Relaxed point defects in Ga4SnSb2Se (I-42m)

Each is one defect in a periodic cell, named by the atoms that it adds and removes. Nearby atoms may have rearranged, and its site needn't be the most stable one. Unless it was free, the lattice is the bulk crystal's, which may come from another functional.

One interstitial Sn atom (Ga24Sb12Se6Sn7, charge +4), relaxed in r2SCAN+rVV10:
49
Lattice="3.0159 -9.0477 -6.0405 3.0159 9.0477 -6.0405 9.0477 -3.0159 6.0405" pbc="T T T"
Sb 6.185 -3.073 -8.929
Ga 7.776 2.163 -8.129
Ga 4.425 4.693 -7.562
Ga 7.687 -4.661 -7.477
Ga 10.387 -1.426 -7.54
Sn 5.298 1.379 -7.316
Ga 4.589 -1.851 -7.237
Se 6.159 -6.124 -6.094
Se 11.963 -0.052 -6.129
Sn 9.176 -3.126 -5.99
Sn 3.125 2.93 -5.989
Se 5.94 6.036 -5.999
Se 5.913 -0.517 -5.531
Ga 5.033 -4.422 -4.728
Ga 10.531 1.438 -4.672
Ga 7.706 -7.556 -4.601
Ga 10.78 -4.65 -4.593
Ga 13.492 -1.455 -4.643
Ga 7.455 4.574 -4.597
Ga 4.484 7.57 -4.54
Ga 7.812 -1.708 -4.321
Ga 4.57 1.289 -4.302
Sb 2.862 -5.485 -3.521
Sb 6.008 -8.916 -3.133
Sb 9.146 -6.016 -3.001
Sb 9.214 -0.031 -2.959
Sb 6.138 2.936 -3.021
Sb 11.837 3.076 -3.04
Sb 8.898 6.089 -3.022
Sb 2.88 -0.05 -2.863
Sb 12.182 -3.133 -2.793
Sb 6.096 -3.008 -2.83
Ga 10.499 -7.694 -1.526
Ga 7.65 1.437 -1.484
Ga 10.344 4.551 -1.475
Ga 7.694 -4.547 -1.404
Ga 10.587 -1.589 -1.37
Ga 4.425 -1.541 -1.388
Ga 1.432 1.549 -1.381
Sn 6.006 -5.947 -0.01
Sn 6.117 -0.083 -0.047
Se 9.168 2.871 0.034
Sn 11.968 5.963 -0.012
Se 9.088 -3.064 0.062
Sn 11.841 -6.285 0.204
Ga 7.546 -1.616 1.476
Ga 10.469 -4.524 1.59
Ga 10.657 1.511 1.626
Sb 9.057 -0.073 2.988

One interstitial Sn atom (Ga24Sb12Se6Sn7, charge -2), loosely relaxed in r2SCAN+rVV10:
49
Lattice="3.0159 -9.0477 -6.0405 3.0159 9.0477 -6.0405 9.0477 -3.0159 6.0405" pbc="T T T"
Sb 8.943 -0.066 -9.196
Sb 6.08 -2.932 -9.116
Sb 6.135 2.989 -8.932
Ga 7.525 -4.479 -7.578
Ga 4.585 -1.535 -7.489
Ga 7.624 1.403 -7.479
Ga 4.555 4.498 -7.534
Ga 10.541 -1.56 -7.434
Se 5.853 -5.849 -6.215
Se 6.004 6.007 -6.078
Sn 3.082 -2.995 -5.96
Sn 8.992 -3.022 -5.978
Se 6.074 -0.006 -5.998
Sn 9.181 2.865 -5.999
Sn 3.072 2.996 -6.031
Se 12.123 0.067 -5.557
Ga 7.303 -7.407 -4.809
Ga 7.489 4.396 -4.754
Ga 4.425 7.571 -4.807
Ga 10.629 -4.506 -4.61
Ga 4.521 -4.543 -4.509
Ga 7.515 -1.484 -4.503
Ga 4.547 1.461 -4.545
Ga 13.604 -1.463 -4.375
Ga 10.59 1.474 -4.311
Sb 9.053 -6.019 -3.154
Sb 12.115 -3.057 -2.961
Sb 6.036 -3.032 -2.959
Sb 2.98 0.018 -2.99
Sb 6.038 3.038 -3.022
Sn 9 -9.093 -2.919
Sb 9.025 -0.037 -2.88
Sb 12.081 3.065 -2.89
Ga 1.4 1.605 -1.605
Ga 7.57 -4.62 -1.511
Ga 4.454 -1.545 -1.47
Ga 10.499 4.634 -1.528
Ga 10.589 -1.58 -1.438
Ga 7.532 1.561 -1.447
Ga 10.556 -7.522 -1.326
Sn 11.945 -11.879 -0.061
Se 9.196 -3.224 -0.096
Se 9.083 3.096 -0.053
Sn 5.96 0.041 -0.021
Ga 7.635 -1.65 1.162
Ga 10.61 1.609 1.374
Ga 10.569 -4.575 1.522
Sb 5.988 -3.126 2.806
Sb 9.029 0.091 2.827

One interstitial Sn atom (Ga24Sb12Se6Sn7, charge -4), loosely relaxed in r2SCAN+rVV10:
49
Lattice="3.0159 -9.0477 -6.0405 3.0159 9.0477 -6.0405 9.0477 -3.0159 6.0405" pbc="T T T"
Sb 5.853 -2.913 -9.231
Sb 8.913 -0.862 -8.667
Ga 7.468 -4.26 -7.655
Ga 4.658 4.492 -7.628
Ga 4.461 -1.435 -7.528
Ga 7.846 1.253 -7.533
Ga 11.792 -2.155 -6.537
Se 6.029 -5.765 -6.28
Sn 9.098 -2.78 -6.207
Sn 3.166 -8.68 -6.087
Se 6.014 0.06 -6.022
Se 12.209 0.354 -5.501
Ga 7.371 4.331 -4.841
Ga 4.452 7.56 -4.757
Ga 4.518 -4.54 -4.663
Ga 6.573 -7.769 -4.574
Ga 10.288 -4.609 -4.625
Ga 7.517 -1.435 -4.603
Ga 4.47 1.532 -4.593
Ga 13.652 -1.398 -4.45
Ga 10.539 1.717 -4.224
Sb 8.764 -6.313 -3.21
Sb 12.022 -3.035 -3.159
Sb 6.039 -3.023 -3.076
Sb 2.999 0.006 -3.041
Sb 5.94 3.091 -3.025
Sb 3.275 -6.141 -2.939
Sb 8.91 0.073 -2.912
Sn 8.737 -9.81 -2.834
Sb 12.044 3.198 -2.689
Ga 1.59 1.766 -1.665
Ga 7.625 -4.582 -1.616
Ga 10.629 -1.468 -1.614
Ga 10.404 -7.517 -1.5
Ga 4.544 -1.513 -1.498
Ga 7.349 1.565 -1.36
Ga 10.393 4.935 -1.323
Se 9.302 -3.163 -0.266
Se 3 -3.026 -0.09
Sn 12.082 0.074 -0.072
Sn 6.176 -6.092 -0.034
Sn 11.994 -6.026 -0.025
Se 8.929 3.079 -0.033
Sn 5.732 0.123 0.192
Ga 7.663 -1.588 0.913
Ga 10.401 1.527 1.356
Ga 10.489 -4.582 1.531
Sb 6.328 -3.419 2.351
Sb 8.885 -0.007 2.874

One interstitial Sn atom (Ga24Sb12Se6Sn7, charge +1, atomic moments summing to 0.6 μB), relaxed in r2SCAN+rVV10:
49
Lattice="3.0159 -9.0477 -6.0405 3.0159 9.0477 -6.0405 9.0477 -3.0159 6.0405" pbc="T T T"
Sb 6.015 2.995 -9.089
Sb 6.097 -3.005 -9.023
Ga 10.522 -1.535 -7.591
Ga 4.563 4.577 -7.59
Ga 7.471 -4.642 -7.487
Ga 7.552 1.538 -7.547
Ga 4.664 -1.385 -7.341
Sn 3.129 2.937 -6.165
Sn 8.91 -2.966 -6.143
Se 6.016 -6.107 -6.047
Sn 3.025 -3.048 -6
Se 6.141 0.11 -5.961
Sn 9.048 3.022 -6.028
Se 11.925 -0.167 -5.943
Ga 10.434 -4.457 -4.695
Ga 7.525 -7.581 -4.608
Ga 4.569 -4.618 -4.591
Ga 13.562 -1.561 -4.575
Ga 7.51 -1.495 -4.555
Ga 4.544 1.493 -4.557
Ga 10.535 1.461 -4.561
Ga 7.492 4.549 -4.603
Ga 4.547 7.525 -4.627
Sb 3.017 -0.03 -3.054
Sb 5.996 3.046 -3.051
Sb 6.008 -9.044 -3.05
Sb 8.975 -6.083 -2.964
Sn 12.057 -6.07 -3.037
Sb 6.028 -3.052 -3.046
Sb 12.036 -2.992 -2.966
Sb 9.023 -0.021 -3.025
Ga 7.519 1.534 -1.576
Ga 10.495 4.487 -1.596
Ga 4.505 -1.556 -1.52
Ga 10.471 -1.515 -1.454
Ga 1.535 1.418 -1.46
Ga 7.536 -4.481 -1.442
Ga 10.401 -7.741 -1.292
Se 9.021 3.017 -0.204
Sn 6.027 0.014 -0.085
Se 3.012 -3.019 -0.041
Se 9.036 -2.995 0.007
Sn 12.003 5.955 -0.05
Ga 10.658 1.402 1.349
Ga 10.511 -4.496 1.431
Ga 7.511 -1.494 1.417
Sb 9.039 -6.04 2.964
Sb 6.009 -2.999 2.957
Sb 9.05 -0.099 3.065

One interstitial Sn atom (Ga24Sb12Se6Sn7, charge +3, atomic moments summing to 0.6 μB), relaxed in r2SCAN+rVV10:
49
Lattice="3.0159 -9.0477 -6.0405 3.0159 9.0477 -6.0405 9.0477 -3.0159 6.0405" pbc="T T T"
Sb 6.178 -3.039 -8.945
Ga 7.76 2.129 -8.082
Ga 7.659 -4.65 -7.479
Ga 10.412 -1.423 -7.528
Ga 4.441 4.646 -7.538
Ga 4.546 -1.741 -7.353
Sn 5.219 1.408 -7.357
Se 6.151 -6.115 -6.083
Se 11.976 -0.023 -6.113
Sn 9.141 -3.099 -5.99
Sn 14.991 -3.042 -6.042
Se 5.957 6.029 -5.994
Sn 3.106 2.91 -5.927
Se 5.935 -0.502 -5.574
Ga 4.957 -4.351 -4.811
Ga 7.687 -7.561 -4.593
Ga 10.735 -4.645 -4.608
Ga 13.495 -1.421 -4.636
Ga 10.519 1.422 -4.625
Ga 7.466 4.564 -4.58
Ga 4.491 7.576 -4.561
Ga 7.741 -1.734 -4.292
Ga 4.594 1.257 -4.304
Sb 2.912 -5.52 -3.47
Sb 6.001 -8.927 -3.111
Sb 9.144 -6.034 -3.001
Sb 6.124 2.938 -3.007
Sb 11.866 3.045 -3.016
Sb 8.917 6.087 -3.011
Sb 12.128 -3.048 -2.901
Sb 2.925 -0.107 -2.871
Sb 9.165 -0.045 -2.943
Sb 6.086 -3.098 -2.818
Ga 10.523 -7.692 -1.532
Ga 7.635 1.454 -1.465
Ga 10.381 4.557 -1.469
Ga 7.697 -4.586 -1.374
Ga 4.475 -1.576 -1.378
Ga 10.569 -1.575 -1.353
Ga 1.486 1.506 -1.403
Sn 6.013 -5.98 0.022
Sn 6.122 -0.083 -0.017
Se 9.157 2.897 0.036
Sn 11.906 -6.205 0.081
Se 9.106 -3.083 0.074
Ga 7.575 -1.617 1.485
Ga 10.502 -4.578 1.578
Ga 10.646 1.538 1.623
Sb 9.09 -0.081 2.998

One interstitial Sn atom (Ga24Sb12Se6Sn7, charge -3, atomic moments summing to 0.5 μB), loosely relaxed in r2SCAN+rVV10:
49
Lattice="3.0159 -9.0477 -6.0405 3.0159 9.0477 -6.0405 9.0477 -3.0159 6.0405" pbc="T T T"
Sb 5.866 -2.93 -9.208
Sb 8.92 -0.813 -8.698
Ga 7.442 -4.306 -7.616
Ga 7.805 1.269 -7.55
Ga 4.624 4.505 -7.614
Ga 4.466 -1.422 -7.545
Ga 11.745 -2.115 -6.551
Se 5.99 -5.819 -6.269
Sn 9.074 -2.794 -6.211
Sn 3.096 -8.76 -6.087
Se 6.009 0.065 -6.04
Ga 7.365 4.325 -4.838
Ga 4.539 -4.528 -4.66
Ga 4.436 7.528 -4.742
Ga 6.744 -7.782 -4.57
Ga 10.283 -4.575 -4.608
Ga 7.518 -1.423 -4.611
Ga 4.47 1.537 -4.589
Ga 13.663 -1.388 -4.424
Ga 10.554 1.696 -4.266
Sb 8.802 -6.278 -3.182
Sb 12.019 -3.02 -3.155
Sb 6.045 -3.007 -3.076
Sb 2.992 0.012 -3.039
Sb 5.931 3.088 -3.021
Sb 3.262 -6.093 -2.93
Sb 8.928 0.08 -2.934
Sn 8.737 -9.758 -2.823
Sb 12.047 3.191 -2.74
Ga 7.604 -4.571 -1.603
Ga 10.602 -1.475 -1.615
Ga 1.542 1.722 -1.641
Ga 10.44 -7.496 -1.499
Ga 4.53 -1.513 -1.502
Ga 7.387 1.591 -1.385
Ga 10.378 4.863 -1.364
Se 9.272 -3.152 -0.246
Se 2.986 -3.03 -0.088
Sn 12.061 0.056 -0.081
Sn 6.153 -6.11 -0.049
Sn 12.027 -6.014 -0.028
Se 8.939 3.098 -0.023
Sn 5.821 0.074 0.145
Se 9.225 -8.699 0.528
Ga 7.675 -1.628 0.983
Ga 10.431 1.536 1.359
Ga 10.51 -4.574 1.513
Sb 6.259 -3.387 2.394
Sb 8.902 0.004 2.868

One interstitial Ga atom (Ga25Sb12Se6Sn6, charge +1), relaxed in r2SCAN+rVV10:
49
Lattice="3.0159 -9.0477 -6.0405 3.0159 9.0477 -6.0405 9.0477 -3.0159 6.0405" pbc="T T T"
Sb 6.038 -3.019 -9.088
Ga 10.53 -1.514 -7.577
Ga 4.558 4.556 -7.574
Ga 7.465 -4.597 -7.528
Ga 7.54 1.528 -7.547
Ga 4.621 -1.428 -7.412
Sn 3.098 2.933 -6.151
Se 6.016 -6.077 -6.071
Sn 8.922 -2.97 -6.136
Se 6.021 6.012 -6.062
Sn 3.003 -3.042 -6.011
Se 11.973 -0.102 -5.996
Se 6.101 0.066 -6.006
Ga 10.443 -4.466 -4.667
Ga 7.513 -7.563 -4.61
Ga 4.566 -4.586 -4.596
Ga 7.511 -1.483 -4.561
Ga 13.56 -1.528 -4.581
Ga 4.55 1.484 -4.572
Ga 10.545 1.472 -4.571
Ga 7.505 4.533 -4.588
Ga 4.544 7.532 -4.62
Sb 3.008 -6.04 -3.052
Sb 6.008 -9.041 -3.049
Sb 9.02 -6.072 -3.02
Ga 12.067 -6.043 -2.96
Sb 6.03 -3.045 -3.041
Sb 12.042 -3.031 -3.028
Sb 3.021 -0.024 -3.045
Sb 9.043 -0.017 -3.016
Sb 6.011 3.023 -3.029
Sb 12.045 3.003 -3.046
Sb 9.024 6.012 -3.034
Ga 7.555 -4.507 -1.472
Ga 4.49 -1.57 -1.508
Ga 10.502 -1.557 -1.484
Ga 1.525 1.47 -1.497
Ga 7.529 1.508 -1.515
Ga 10.501 4.473 -1.504
Ga 10.45 -7.678 -1.383
Sn 6.007 -0.027 -0.052
Se 9.006 2.983 -0.051
Sn 6.033 -6.028 -0.003
Se 9.037 -3.017 -0.007
Sn 12.027 5.996 -0.042
Ga 7.512 -1.538 1.443
Ga 10.622 1.408 1.368
Ga 10.513 -4.497 1.457
Sb 9.041 -0.049 3.006

Se in place of one Ga atom (Ga23Sb12Se7Sn6, charge +1), relaxed in r2SCAN+rVV10:
48
Lattice="3.0159 -9.0477 -6.0405 3.0159 9.0477 -6.0405 9.0477 -3.0159 6.0405" pbc="T T T"
Sb 6.037 -2.954 -9.003
Se 7.569 1.548 -7.758
Ga 7.567 -4.507 -7.553
Ga 10.52 -1.499 -7.515
Ga 4.523 4.493 -7.479
Ga 4.517 -1.487 -7.437
Se 6.059 -5.99 -6.119
Se 12.08 -0.063 -6.064
Sn 8.998 -2.983 -5.995
Sn 3.029 2.954 -5.973
Se 5.987 6.04 -6.011
Se 5.841 -0.2 -5.752
Ga 7.668 -7.346 -4.715
Ga 4.676 -4.404 -4.708
Ga 10.659 -4.435 -4.581
Ga 10.542 1.344 -4.601
Ga 7.439 4.484 -4.616
Ga 7.447 -1.535 -4.465
Ga 13.582 -1.512 -4.536
Ga 4.464 1.367 -4.469
Ga 4.508 7.58 -4.548
Sb 6.237 -8.934 -3.21
Sb 3.09 -5.829 -3.195
Sb 8.989 5.987 -3.057
Sb 9.149 -5.978 -3.04
Sb 9.017 -0.043 -2.985
Sb 12.008 2.937 -3.048
Sb 5.994 2.969 -3.025
Sb 6.028 -3.059 -2.914
Sb 12.097 -2.96 -2.939
Sb 2.921 -0.06 -2.934
Ga 10.522 -7.625 -1.504
Ga 7.636 -4.523 -1.49
Ga 1.476 1.54 -1.469
Ga 7.572 1.549 -1.484
Ga 10.512 4.48 -1.494
Ga 4.463 -1.547 -1.448
Ga 10.509 -1.523 -1.424
Sn 11.985 -6.052 -0.047
Sn 6.107 -6.018 -0.005
Se 9.037 -3.043 0.041
Sn 6.053 -0.026 -0.041
Se 9.053 3.025 0.017
Sn 12.031 6.032 -0.02
Ga 10.514 -4.56 1.497
Ga 7.534 -1.543 1.481
Ga 10.593 1.571 1.478
Sb 9.058 0.004 2.984

Sb in place of one Sn atom (Ga64Sb33Se16Sn15, charge +1), relaxed in r2SCAN+rVV10:
128
Lattice="12.0635 12.0635 0 -12.0635 12.0635 0 0 12.0635 12.081" pbc="T T T"
Sb 0.002 0.001 -0.001
Se -3.009 3.021 -0.001
Se 3.008 3.023 0
Se -3.014 9.061 0.002
Se 9.055 9.065 0.007
Se -3.015 15.09 -0.001
Se 3.016 15.089 0.001
Sn -6.03 18.089 0
Ga 1.526 4.527 1.469
Ga -1.529 7.562 1.472
Ga 4.503 7.558 1.464
Ga -4.503 10.54 1.48
Ga 1.524 10.539 1.475
Ga 7.538 10.535 1.472
Ga -7.544 13.591 1.46
Ga -1.526 13.588 1.468
Ga 4.501 13.589 1.472
Ga 10.504 13.618 1.511
Ga -4.506 16.568 1.475
Ga 1.526 16.566 1.48
Ga 7.555 16.573 1.487
Ga -1.529 19.601 1.465
Ga 4.506 19.619 1.479
Ga 1.552 22.571 1.515
Sb -3.013 6.035 3.02
Sb -6.031 9.047 3.016
Sb -0.002 9.046 3.016
Sb 6.026 9.038 3.019
Sb -9.042 12.08 3.014
Sb -3.011 12.063 3.02
Sb 3.02 12.056 3.018
Sb -12.047 15.084 3.012
Sb -6.036 15.079 3.018
Sb -0.003 15.074 3.018
Sb 6.025 15.078 3.017
Sb -9.041 18.094 3.02
Sb -3.015 18.087 3.023
Sb 3.02 18.088 3.019
Sb -0.024 21.104 3.017
Sb -3.02 24.104 3.02
Ga 1.489 7.524 4.558
Ga -1.487 10.575 4.564
Ga 4.545 10.575 4.566
Ga -4.542 13.552 4.559
Ga 1.492 13.552 4.556
Ga 7.522 13.569 4.561
Ga -7.519 16.606 4.568
Ga -1.484 16.604 4.569
Ga 4.545 16.607 4.574
Ga 10.565 16.606 4.567
Ga -4.542 19.584 4.561
Ga 1.503 19.587 4.56
Ga 7.522 19.589 4.565
Ga -1.488 22.638 4.582
Ga 4.542 22.629 4.565
Ga 1.49 25.619 4.571
Se 0 6.043 6.039
Sn -3.011 9.045 6.036
Se -6.032 12.071 6.04
Se 0.002 12.074 6.04
Se 6.033 12.074 6.041
Sn -9.043 15.076 6.04
Sn -3.019 15.075 6.034
Sn 3.013 15.07 6.033
Se -6.03 18.104 6.041
Se 0.003 18.108 6.042
Se 6.033 18.108 6.042
Sn -9.041 21.099 6.034
Sn -3.02 21.098 6.042
Sn 3.014 21.109 6.043
Se 0.001 24.138 6.041
Sn -3.011 27.134 6.044
Ga 1.492 10.573 7.495
Ga -1.49 13.555 7.505
Ga 4.543 13.569 7.518
Ga -4.541 16.604 7.51
Ga 1.499 16.605 7.511
Ga 7.522 16.607 7.506
Ga -7.522 19.584 7.518
Ga -1.49 19.587 7.521
Ga 4.543 19.589 7.516
Ga 10.565 19.588 7.521
Ga -4.541 22.636 7.512
Ga 1.489 22.637 7.514
Ga 7.525 22.632 7.513
Ga -1.49 25.617 7.522
Ga 4.541 25.617 7.518
Ga 1.488 28.667 7.51
Sb -3.017 12.081 9.065
Sb -6.027 15.077 9.058
Sb -0.017 15.083 9.063
Sb -9.045 18.087 9.056
Sb -3.022 18.094 9.058
Sb 3.013 18.098 9.058
Sb -12.034 21.103 9.061
Sb -6.024 21.101 9.058
Sb 0.002 21.11 9.06
Sb 6.035 21.112 9.06
Sb -9.041 24.104 9.057
Sb -3.018 24.121 9.057
Sb 3.012 24.127 9.058
Sb -6.023 27.142 9.061
Sb 0.006 27.138 9.059
Sb -3.016 30.152 9.059
Ga 1.561 13.618 10.566
Ga -1.528 16.587 10.609
Ga 4.508 16.573 10.592
Ga -4.5 19.624 10.615
Ga 1.529 19.627 10.606
Ga 7.56 19.622 10.6
Ga -7.537 22.598 10.607
Ga -1.524 22.603 10.603
Ga 4.502 22.602 10.598
Ga 10.515 22.568 10.566
Ga -4.498 25.654 10.606
Ga 1.528 25.652 10.61
Ga 7.545 25.654 10.617
Ga -1.524 28.628 10.599
Ga 4.507 28.63 10.604
Ga 1.534 31.666 10.616
Sn -6.031 18.088 12.076
Sn -0.001 18.102 12.078
Se -9.05 21.128 12.075
Se 3.016 21.123 12.079
Sn -6.02 24.122 12.078
Sn 0.001 24.121 12.079
Sn 6.021 24.12 12.079
Sn 0.002 30.141 12.079

Sb in place of one Se atom (Ga64Sb33Se15Sn16, charge -1), relaxed in r2SCAN+rVV10:
128
Lattice="12.0635 12.0635 0 -12.0635 12.0635 0 0 12.0635 12.081" pbc="T T T"
Se -3.013 3.031 -0.001
Se 3.02 3.027 -0.001
Sn -6.028 6.029 0
Sn 0.005 6.025 -0.001
Se -9.047 9.061 0.001
Se -3.011 9.061 -0.001
Se 3.02 9.056 0.002
Sn 6.036 12.054 0
Se -3.015 15.089 0
Se 3.021 15.091 0.003
Sn 0.002 18.087 0
Sn 0.001 24.12 0.012
Ga 1.522 4.517 1.469
Ga -1.526 7.553 1.469
Ga 4.506 7.555 1.472
Ga -4.51 10.537 1.479
Ga 1.524 10.541 1.477
Ga 7.549 10.543 1.47
Ga -7.548 13.577 1.46
Ga -1.519 13.583 1.464
Ga 4.514 13.589 1.471
Ga 10.538 13.59 1.487
Ga -4.506 16.566 1.479
Ga 1.529 16.576 1.48
Ga 7.557 16.574 1.481
Ga -1.519 19.611 1.457
Ga 4.507 19.621 1.471
Ga 1.525 22.603 1.498
Sb 0.018 3.028 3.003
Sb -3.007 6.026 3.025
Sb 0.001 9.042 3.017
Sb 6.031 9.042 3.016
Sb 9.038 12.043 3.004
Sb -9.03 12.079 3.009
Sb -3.009 12.06 3.018
Sb 3.022 12.062 3.018
Sb -6.036 15.076 3.017
Sb -0.001 15.077 3.016
Sb 6.037 15.073 3.023
Sb -9.039 18.089 3.02
Sb -3.014 18.094 3.015
Sb 3.016 18.1 3.026
Sb -0.022 21.093 3.006
Sb 6.024 21.113 3.024
Ga -1.503 22.623 4.542
Ga 1.515 25.642 4.535
Ga 1.495 7.52 4.562
Ga -1.487 10.571 4.567
Ga 4.547 10.575 4.568
Ga -4.542 13.553 4.561
Ga 1.495 13.557 4.561
Ga 7.548 13.556 4.565
Ga -7.507 16.615 4.581
Ga -1.488 16.607 4.566
Ga 4.543 16.604 4.563
Ga 10.577 16.585 4.573
Ga -4.553 19.573 4.568
Ga 1.491 19.608 4.566
Ga 7.525 19.589 4.557
Ga 4.522 22.636 4.576
Se 0.005 6.038 6.043
Se -6.031 12.072 6.044
Se 0.003 12.073 6.042
Se 6.037 12.076 6.038
Sn -9.028 15.083 6.012
Sn -3.016 15.073 6.036
Sn 3.019 15.074 6.041
Se 0.002 18.107 6.039
Se 6.033 18.105 6.031
Sn -9.043 21.104 6.037
Sn -3.026 21.093 6.003
Sn 9.051 21.104 6.041
Sb 0.006 24.134 6.036
Se -6.027 18.105 6.05
Sn 3.028 21.091 6.073
Sn -3.024 27.149 6.071
Ga 1.495 10.569 7.513
Ga -1.492 13.557 7.519
Ga 4.544 13.555 7.518
Ga -4.536 16.605 7.516
Ga 1.491 16.608 7.511
Ga 7.512 16.616 7.5
Ga -7.52 19.589 7.523
Ga -1.489 19.611 7.509
Ga 4.555 19.574 7.508
Ga 10.575 19.584 7.519
Ga -4.518 22.637 7.502
Ga 1.511 22.625 7.537
Ga 7.523 22.635 7.513
Ga -1.501 25.641 7.544
Ga 4.529 25.619 7.519
Ga 1.496 28.647 7.51
Sb 3.014 12.062 9.06
Sb -6.027 15.075 9.06
Sb 0.004 15.078 9.061
Sb -9.047 18.089 9.056
Sb -3.011 18.103 9.051
Sb 3.014 18.098 9.06
Sb -12.057 21.106 9.062
Sb -6.019 21.114 9.053
Sb 0.024 21.096 9.068
Sb 6.037 21.103 9.061
Sb -3.027 24.145 9.066
Sb 3.036 24.107 9.075
Sb 9.046 24.125 9.061
Sb -6.023 27.14 9.06
Sb -0.008 27.153 9.078
Sb -3.016 30.151 9.059
Ga 1.524 13.586 10.614
Ga -1.524 16.579 10.599
Ga 4.507 16.568 10.596
Ga -4.503 19.622 10.608
Ga 1.519 19.615 10.619
Ga 7.564 19.619 10.606
Ga -7.549 22.6 10.6
Ga -1.521 22.604 10.581
Ga 4.522 22.605 10.612
Ga 10.545 22.606 10.604
Ga -4.51 25.64 10.617
Ga 1.533 25.651 10.595
Ga 7.558 25.655 10.614
Ga -1.515 28.641 10.612
Ga 4.513 28.637 10.603
Ga 1.532 31.679 10.611
Se 9.048 21.121 12.078
Sn -6.029 24.121 12.079
Sn 0.005 24.118 12.068
Sn -6.03 30.15 12.077
